Relaxed structures from a DFT study of Si at the Σ3 (112)[1-10] symmetric tilt grain boundary in fcc Al

They can include metastable forms and reference structures, such as a clean host or a free molecule. Learned potentials proposed many of the starting structures, and made any amorphous part.

A slab (128 Al and 1 Si atoms), relaxed in r2SCAN with the first 16 atoms held:
129
Lattice="5.6493 6.9189 0 -5.6493 6.9189 0 0 0 38.37" pbc="T T F"
Al -4.946 6.521 17.915
Al -2.121 6.521 17.915
Al 0.703 6.521 17.915
Al 3.528 6.521 17.915
Al -0.709 1.93 18.584
Al -3.533 8.849 18.584
Al -0.709 8.849 18.584
Al 2.116 8.849 18.584
Al -3.533 4.887 19.699
Al -0.709 4.887 19.699
Al 2.116 4.887 19.699
Al -0.709 11.806 19.699
Al -2.121 2.717 20.74
Al 0.703 2.718 20.74
Al -2.121 9.636 20.74
Al 0.703 9.636 20.74
Al 0.721 1.971 6.467
Al -2.1 8.892 6.465
Al 0.723 8.891 6.465
Al 3.549 8.892 6.467
Al -0.691 4.232 7.246
Al 2.135 4.232 7.245
Al -0.69 11.152 7.243
Al 2.134 11.153 7.242
Al -4.93 6.536 7.942
Al -2.106 6.537 7.943
Al 0.72 6.537 7.944
Al 3.542 6.537 7.944
Al -0.689 1.939 8.896
Al -3.513 8.859 8.894
Al -0.689 8.86 8.894
Al 2.136 8.859 8.895
Al -2.104 4.249 9.705
Al 0.723 4.249 9.707
Al -2.102 11.168 9.705
Al 0.721 11.169 9.702
Al -3.519 6.559 10.464
Al -0.695 6.56 10.465
Al 2.13 6.559 10.466
Al 4.954 6.559 10.465
Al 0.715 1.938 11.308
Al -2.108 8.859 11.307
Al 0.717 8.86 11.309
Al 3.54 8.857 11.309
Al -0.704 4.257 12.127
Al 2.122 4.258 12.125
Al -0.703 11.176 12.125
Al 2.121 11.176 12.125
Al -4.943 6.557 12.933
Al -2.118 6.557 12.934
Al 0.705 6.557 12.934
Al 3.531 6.556 12.934
Al -0.706 1.936 13.749
Al -3.53 8.857 13.748
Al -0.706 8.857 13.749
Al 2.12 8.855 13.749
Al -2.123 4.244 14.564
Al 0.703 4.245 14.565
Al -2.12 11.164 14.564
Al 0.703 11.164 14.565
Al -3.536 6.545 15.407
Al -0.711 6.545 15.408
Al 2.115 6.544 15.408
Al 4.94 6.544 15.408
Al 0.703 1.93 16.173
Al -2.123 8.85 16.172
Al 0.7 8.849 16.173
Al 3.526 8.847 16.171
Al -0.707 4.227 16.992
Al 2.118 4.227 16.994
Al -0.707 11.146 16.991
Al 2.117 11.146 16.99
Al -3.531 7.297 21.248
Al -0.706 7.3 21.247
Al 2.115 7.297 21.241
Al 4.944 7.296 21.252
Al -2.122 5.057 22.186
Al 0.703 5.055 22.187
Al 3.529 5.057 22.185
Al 0.704 11.974 22.189
Al -0.709 2.736 23.097
Al 2.118 2.732 23.09
Al -0.706 9.654 23.095
Al 2.118 9.653 23.092
Al -4.94 7.345 23.791
Al -2.122 7.346 23.79
Al 0.704 7.348 23.787
Al 3.531 7.347 23.786
Al -3.527 5.058 24.646
Al -0.707 5.058 24.642
Al 2.122 5.057 24.634
Al -0.701 11.976 24.642
Al -2.121 2.747 25.507
Al 0.709 2.743 25.496
Al -2.114 9.664 25.495
Al 0.715 9.666 25.505
Al -3.527 7.373 26.279
Al -0.706 7.36 26.27
Al 2.124 7.367 26.263
Al 4.952 7.362 26.268
Al -2.113 5.059 27.101
Al 0.715 5.062 27.076
Al 3.544 5.059 27.078
Al 0.722 11.971 27.101
Al -0.718 2.741 27.925
Al 2.129 2.76 27.934
Al -0.672 9.661 27.923
Al 2.131 9.672 27.976
Al -4.907 7.358 28.735
Al -2.129 7.358 28.735
Al 0.724 7.356 28.706
Al 3.551 7.353 28.709
Al -3.51 5.045 29.548
Al -0.686 5.035 29.515
Al 2.141 5.054 29.478
Al -0.687 11.956 29.513
Al 0.673 2.724 30.36
Al -2.056 9.642 30.36
Al -2.116 2.706 30.507
Al 0.736 9.621 30.507
Al -0.689 7.328 31.163
Al 2.143 7.261 31.194
Al 4.962 7.331 31.166
Al -3.513 7.405 31.349
Al 0.683 5.008 31.935
Al 3.599 5.005 31.945
Al -2.099 5.078 31.958
Al 0.723 11.996 31.959
Si 2.137 2.913 32.47

A slab (127 Al and 1 Si atoms), relaxed in r2SCAN with the first 16 atoms held:
128
Lattice="5.6493 6.9189 0 -5.6493 6.9189 0 0 0 38.37" pbc="T T F"
Al -4.946 6.521 17.915
Al -2.121 6.521 17.915
Al 0.703 6.521 17.915
Al 3.528 6.521 17.915
Al -0.709 1.93 18.584
Al -3.533 8.849 18.584
Al -0.709 8.849 18.584
Al 2.116 8.849 18.584
Al -3.533 4.887 19.699
Al -0.709 4.887 19.699
Al 2.116 4.887 19.699
Al -0.709 11.806 19.699
Al -2.121 2.717 20.74
Al 0.703 2.718 20.74
Al -2.121 9.636 20.74
Al 0.703 9.636 20.74
Al 0.725 1.977 6.457
Al -2.099 8.895 6.457
Al 0.726 8.896 6.457
Al 3.551 8.895 6.459
Al -0.687 4.235 7.237
Al 2.137 4.235 7.237
Al -0.687 11.154 7.238
Al 2.137 11.154 7.238
Al -4.927 6.54 7.936
Al -2.102 6.539 7.937
Al 0.722 6.539 7.937
Al 3.546 6.539 7.937
Al -0.685 1.941 8.887
Al -3.511 8.859 8.887
Al -0.685 8.859 8.888
Al 2.139 8.86 8.888
Al -2.1 4.248 9.7
Al 0.724 4.248 9.699
Al -2.1 11.168 9.699
Al 0.725 11.167 9.7
Al -3.516 6.559 10.46
Al -0.692 6.559 10.46
Al 2.132 6.559 10.46
Al 4.958 6.559 10.46
Al 0.719 1.938 11.304
Al -2.106 8.857 11.304
Al 0.719 8.857 11.304
Al 3.544 8.857 11.304
Al -0.7 4.254 12.122
Al 2.125 4.255 12.122
Al -0.7 11.174 12.122
Al 2.124 11.173 12.122
Al -4.94 6.555 12.931
Al -2.115 6.555 12.93
Al 0.709 6.555 12.931
Al 3.533 6.554 12.931
Al -0.702 1.935 13.746
Al -3.528 8.854 13.746
Al -0.703 8.855 13.746
Al 2.121 8.855 13.746
Al -2.119 4.241 14.561
Al 0.707 4.242 14.562
Al -2.118 11.16 14.562
Al 0.706 11.161 14.562
Al -3.533 6.544 15.405
Al -0.707 6.543 15.405
Al 2.117 6.544 15.405
Al 4.942 6.544 15.405
Al 0.704 1.928 16.171
Al -2.121 8.847 16.171
Al 0.703 8.848 16.171
Al 3.529 8.848 16.17
Al -0.704 4.227 16.989
Al 2.121 4.227 16.989
Al -0.705 11.146 16.989
Al 2.119 11.146 16.988
Al -3.534 7.296 21.247
Al -0.709 7.295 21.244
Al 2.117 7.294 21.238
Al 4.941 7.296 21.242
Al -2.124 5.056 22.187
Al 0.701 5.055 22.187
Al 3.526 5.056 22.188
Al 0.702 11.975 22.188
Al -0.708 2.735 23.098
Al 2.118 2.736 23.096
Al -0.708 9.654 23.097
Al 2.117 9.654 23.099
Al -4.942 7.349 23.781
Al 0.705 7.348 23.779
Al 3.531 7.348 23.784
Al -2.119 7.35 23.785
Al -3.528 5.062 24.642
Al -0.704 5.062 24.641
Al 2.122 5.061 24.637
Al -0.704 11.981 24.638
Al -2.116 2.753 25.51
Al 0.709 2.751 25.508
Al -2.116 9.675 25.511
Al 0.708 9.671 25.511
Al -3.524 7.376 26.262
Al -0.702 7.376 26.263
Al 2.121 7.37 26.264
Al 4.95 7.37 26.265
Al -2.104 5.059 27.095
Al 0.716 5.059 27.085
Al 3.546 5.06 27.097
Al 0.723 11.979 27.085
Al -0.692 2.759 27.963
Al 2.135 2.76 27.965
Al -0.698 9.682 27.964
Al 2.131 9.68 27.962
Al -4.925 7.371 28.702
Al -2.1 7.372 28.702
Al 0.722 7.368 28.701
Al 3.55 7.375 28.688
Al -3.508 5.059 29.507
Al -0.679 5.059 29.507
Al 2.137 5.059 29.501
Al -0.677 11.977 29.502
Al -2.103 2.717 30.494
Al 0.721 2.737 30.476
Al -2.103 9.679 30.512
Al 0.721 9.659 30.479
Al 2.139 7.336 31.151
Al 4.961 7.332 31.152
Al -3.515 7.354 31.157
Al -0.678 7.354 31.157
Si 3.549 5.144 31.766
Al -2.091 5.096 31.93
Al 0.743 5.081 31.932
Al 0.722 12.003 31.931

A slab (127 Al and 1 Si atoms), relaxed in r2SCAN with the first 16 atoms held:
128
Lattice="5.6493 6.9189 0 -5.6493 6.9189 0 0 0 38.37" pbc="T T F"
Al -4.946 6.521 17.915
Al -2.121 6.521 17.915
Al 0.703 6.521 17.915
Al 3.528 6.521 17.915
Al -0.709 1.93 18.584
Al -3.533 8.849 18.584
Al -0.709 8.849 18.584
Al 2.116 8.849 18.584
Al -3.533 4.887 19.699
Al -0.709 4.887 19.699
Al 2.116 4.887 19.699
Al -0.709 11.806 19.699
Al -2.121 2.717 20.74
Al 0.703 2.718 20.74
Al -2.121 9.636 20.74
Al 0.703 9.636 20.74
Al 0.744 1.981 6.464
Al -2.064 8.934 6.467
Al 0.703 8.934 6.467
Al 3.543 8.899 6.463
Al -0.688 4.236 7.248
Al 2.142 4.24 7.255
Al 2.134 11.159 7.252
Si -0.688 11.121 7.365
Al -4.929 6.53 7.925
Al -2.105 6.546 7.949
Al 0.724 6.546 7.947
Al 3.55 6.528 7.925
Al -0.682 1.936 8.886
Al -3.51 8.854 8.893
Al -0.683 8.857 8.896
Al 2.143 8.857 8.891
Al -2.099 4.246 9.704
Al 0.72 4.248 9.703
Al -2.105 11.172 9.694
Al 0.726 11.168 9.696
Al -3.517 6.559 10.456
Al -0.693 6.558 10.468
Al 2.129 6.558 10.457
Al 4.958 6.554 10.454
Al 0.721 1.935 11.297
Al -2.104 8.858 11.301
Al 0.719 8.859 11.302
Al 3.546 8.854 11.3
Al -0.698 4.254 12.123
Al 2.124 4.253 12.124
Al -0.698 11.171 12.112
Al 2.128 11.172 12.124
Al -4.939 6.552 12.929
Al -2.113 6.555 12.936
Al 0.713 6.556 12.934
Al 3.536 6.554 12.928
Al -0.701 1.934 13.749
Al -0.7 8.855 13.748
Al 2.124 8.854 13.746
Al -3.528 8.853 13.751
Al -2.116 4.241 14.562
Al 0.708 4.241 14.562
Al -2.115 11.16 14.563
Al 0.707 11.159 14.563
Al -3.53 6.541 15.407
Al -0.704 6.543 15.406
Al 2.12 6.542 15.406
Al 4.943 6.54 15.405
Al 0.704 1.925 16.172
Al -2.119 8.845 16.172
Al 0.706 8.846 16.171
Al 3.53 8.844 16.171
Al -0.704 4.225 16.99
Al 2.119 4.227 16.989
Al -0.705 11.146 16.989
Al 2.121 11.145 16.99
Al -3.533 7.294 21.24
Al -0.708 7.294 21.241
Al 2.117 7.294 21.241
Al 4.941 7.295 21.242
Al -2.123 5.055 22.189
Al 0.702 5.056 22.188
Al 3.526 5.056 22.188
Al 0.702 11.975 22.188
Al -0.709 2.738 23.097
Al 2.116 2.738 23.097
Al -0.709 9.657 23.098
Al 2.116 9.656 23.098
Al -4.944 7.35 23.781
Al -2.12 7.351 23.781
Al 0.705 7.35 23.781
Al 3.53 7.351 23.781
Al -3.53 5.064 24.64
Al -0.705 5.063 24.64
Al 2.12 5.063 24.64
Al -0.705 11.983 24.64
Al -2.117 2.756 25.509
Al 0.708 2.756 25.508
Al -2.118 9.674 25.509
Al 0.707 9.674 25.51
Al -3.526 7.374 26.262
Al -0.702 7.374 26.263
Al 2.123 7.374 26.263
Al 4.948 7.375 26.263
Al -2.106 5.062 27.092
Al 0.719 5.061 27.09
Al 3.543 5.062 27.091
Al 0.719 11.981 27.091
Al -0.694 2.763 27.957
Al 2.13 2.763 27.957
Al -0.694 9.681 27.957
Al 2.131 9.682 27.958
Al -4.925 7.373 28.697
Al -2.101 7.373 28.697
Al 0.723 7.372 28.696
Al 3.548 7.373 28.697
Al -3.508 5.062 29.51
Al -0.684 5.062 29.51
Al 2.14 5.062 29.51
Al -0.684 11.981 29.51
Al -2.105 2.745 30.478
Al 0.719 2.745 30.478
Al -2.105 9.663 30.478
Al 0.72 9.663 30.477
Al -3.511 7.358 31.153
Al -0.686 7.358 31.151
Al 2.138 7.358 31.152
Al 4.963 7.358 31.153
Al -2.098 5.101 31.947
Al 0.727 5.101 31.947
Al 3.551 5.1 31.946
Al 0.727 12.02 31.945

A slab (127 Al and 1 Si atoms), relaxed in r2SCAN with the first 16 atoms held:
128
Lattice="5.6493 6.9189 0 -5.6493 6.9189 0 0 0 38.37" pbc="T T F"
Al -4.946 6.521 17.915
Al -2.121 6.521 17.915
Al 0.703 6.521 17.915
Al 3.528 6.521 17.915
Al -0.709 1.93 18.584
Al -3.533 8.849 18.584
Al -0.709 8.849 18.584
Al 2.116 8.849 18.584
Al -3.533 4.887 19.699
Al -0.709 4.887 19.699
Al 2.116 4.887 19.699
Al -0.709 11.806 19.699
Al -2.121 2.717 20.74
Al 0.703 2.718 20.74
Al -2.121 9.636 20.74
Al 0.703 9.636 20.74
Al 0.746 1.931 6.476
Al -2.062 8.932 6.522
Al 0.702 8.948 6.534
Al 3.552 8.851 6.479
Al -0.673 4.207 7.243
Al 2.129 4.229 7.277
Al 2.176 11.147 7.281
Al 0.721 6.55 7.929
Al -2.073 6.553 7.934
Al -4.927 6.494 7.978
Al 3.575 6.49 7.967
Al -0.675 1.921 8.905
Al -3.507 8.835 8.9
Al 2.152 8.84 8.901
Al -0.679 8.886 8.913
Al -2.081 4.24 9.701
Al 0.727 4.241 9.698
Al -2.065 11.152 9.674
Al 0.717 11.152 9.681
Al -3.507 6.544 10.46
Al 2.145 6.547 10.463
Al 4.969 6.535 10.473
Al -0.678 6.563 10.454
Al 0.726 1.938 11.316
Al -2.107 8.853 11.319
Al 0.736 8.852 11.318
Al 3.55 8.855 11.316
Al -0.692 4.255 12.135
Al 2.138 4.253 12.123
Al -0.692 11.169 12.135
Al 2.126 11.173 12.122
Al -4.933 6.558 12.938
Al -2.109 6.555 12.929
Al 0.72 6.552 12.931
Al 3.545 6.557 12.937
Al -3.522 8.858 13.743
Al -0.698 8.853 13.748
Al -0.695 1.935 13.75
Al 2.127 8.857 13.75
Al -2.115 4.243 14.566
Al 0.711 4.242 14.565
Al -2.114 11.164 14.563
Al 0.708 11.163 14.563
Al -3.529 6.544 15.41
Al -0.706 6.543 15.401
Al 2.118 6.546 15.407
Al 4.945 6.548 15.407
Al 0.705 1.931 16.17
Al -2.119 8.848 16.171
Al 0.704 8.848 16.172
Al 3.528 8.85 16.175
Al -0.707 4.226 16.992
Al 2.12 4.227 16.995
Al -0.703 11.146 16.992
Al 2.118 11.143 16.994
Al -0.705 7.298 21.247
Al 2.119 7.301 21.249
Al 4.94 7.296 21.244
Al -3.53 7.297 21.255
Al -2.118 5.056 22.188
Al 0.704 5.057 22.184
Al 3.531 5.054 22.185
Al 0.706 11.977 22.184
Al -0.706 2.736 23.092
Al 2.117 2.735 23.098
Al -0.707 9.65 23.09
Al 2.119 9.654 23.094
Al -4.941 7.346 23.787
Al -2.114 7.344 23.791
Al 0.704 7.345 23.789
Al 3.531 7.347 23.785
Al -3.523 5.058 24.642
Al -0.701 5.058 24.648
Al 2.118 5.057 24.642
Al -0.702 11.975 24.635
Al -2.107 2.747 25.505
Al 0.705 2.747 25.508
Al -2.113 9.66 25.496
Al 0.712 9.663 25.494
Al -3.519 7.361 26.268
Al -0.7 7.371 26.279
Al 2.121 7.359 26.269
Al 4.952 7.366 26.262
Al -2.099 5.05 27.101
Al 0.715 5.056 27.101
Al 3.541 5.059 27.075
Al 0.722 11.976 27.077
Al 2.109 2.738 27.926
Al -0.693 9.676 27.934
Al 2.156 9.659 27.923
Al -0.691 2.75 27.978
Al -4.92 7.351 28.71
Al -2.079 7.356 28.735
Al 0.699 7.355 28.734
Al 3.552 7.353 28.705
Al -3.507 5.034 29.513
Al -0.682 5.042 29.549
Al 2.141 5.031 29.515
Al -0.681 11.969 29.476
Al -2.147 9.639 30.359
Al 0.773 9.638 30.358
Al -2.085 2.698 30.509
Al 0.713 2.701 30.509
Al -3.508 7.327 31.166
Al 2.139 7.323 31.161
Al 4.97 7.257 31.192
Al -0.684 7.4 31.347
Al 3.509 5.005 31.935
Al 0.778 11.922 31.945
Al -2.097 5.073 31.959
Al 0.73 5.071 31.961
Si -0.681 9.831 32.468
